Relaxed structures: I4/mmm In(101) on P63/mmc InGaO3(0001)

2 cells of In(101) on 2 of InGaO3(0001), with [010] along [2-1-10]; the film is strained by +0.4% and −0.2% in the plane and −0.1% along its normal. The learned potential PET-MAD placed the film on the substrate, for up to three pairs of terminations. DFT then relaxed up to 6 Å on each side of the interface, with the rest of the substrate held and the rest of the film rigid, and the same atoms of each slab alone.

The interface (6 Ga, 16 In and 18 O atoms), relaxed in r2SCAN+rVV10:
40
Lattice="-1.6608 2.8765 0 -4.9823 -2.8765 0 0 0 44.8" pbc="T T F"
O -3.718 -0.233 6.591
Ga -4.609 1.171 7.292
O -3.278 -1.892 9.073
O -1.703 0.935 9.156
In -0.042 -0.024 10.111
In -3.291 0.019 10.268
O -4.972 -0.952 11.198
O -1.672 -0.963 11.275
Ga -4.982 -0.959 13.192
Ga -1.661 -0.959 13.192
O -3.322 0 13.192
O 0 0 13.192
O -4.982 -0.959 15.147
O -1.661 -0.959 15.147
In -3.322 0 16.199
In 0 0 16.199
O -3.321 -1.918 17.25
O -1.661 0.959 17.25
Ga -3.321 -1.918 19.206
O -3.322 0 19.206
O 0 0 19.206
Ga -1.661 0.959 19.206
O -1.639 0.971 21.142
O -3.341 -1.929 21.172
In -3.285 0.021 22.207
In -0.033 -0.019 22.2
O -4.978 -0.956 23.271
O -1.66 -0.958 23.28
Ga -4.779 -0.841 25.09
O -4.614 -2.664 25.627
In -2.707 0.351 26.117
In -1.928 2.72 27.745
In -5.354 0.7 30.093
In -2.198 0.627 30.434
In -5.726 -1.393 33.026
In -4.065 1.484 33.026
In -4.082 -0.45 35.651
In -2.421 2.426 35.651
In -5.765 0.498 38.355
In -2.444 0.498 38.355

The slab of P63/mmc InGaO3(0001) alone (6 Ga, 6 In and 18 O atoms), relaxed in r2SCAN+rVV10:
30
Lattice="-1.6608 2.8765 0 -4.9823 -2.8765 0 0 0 33.6" pbc="T T F"
O -3.718 -0.233 7.192
Ga -4.609 1.171 7.892
O -3.278 -1.892 9.674
O -1.703 0.935 9.756
In -0.042 -0.024 10.712
In -3.291 0.019 10.868
O -4.972 -0.952 11.799
O -1.672 -0.963 11.875
Ga -4.982 -0.959 13.793
Ga -1.661 -0.959 13.793
O -3.322 0 13.793
O 0 0 13.793
O -4.982 -0.959 15.748
O -1.661 -0.959 15.748
In -3.322 0 16.799
In 0 0 16.799
O -3.321 -1.918 17.851
O -1.661 0.959 17.851
Ga -3.321 -1.918 19.806
O -3.322 0 19.806
O 0 0 19.806
Ga -1.661 0.959 19.806
O -1.65 0.964 21.722
O -4.987 0.955 21.801
In -1.686 2.861 22.722
In -3.276 0.026 22.893
O -5.023 -0.983 23.925
O -3.269 1.947 23.85
Ga -5.421 -1.212 25.683
O -4.651 -2.685 26.379

The strained slab of I4/mmm In(101) alone (10 In atoms), relaxed in r2SCAN+rVV10:
10
Lattice="-1.6608 2.8765 0 -4.9823 -2.8765 0 0 0 24" pbc="T T F"
In -3.628 -0.205 6.682
In -1.962 2.662 6.681
In -5.375 0.706 9.395
In -2.051 0.703 9.395
In -5.328 -1.177 11.988
In -3.667 1.7 11.988
In -3.683 -0.235 14.613
In -2.023 2.642 14.613
In -5.367 0.714 17.316
In -2.046 0.714 17.316
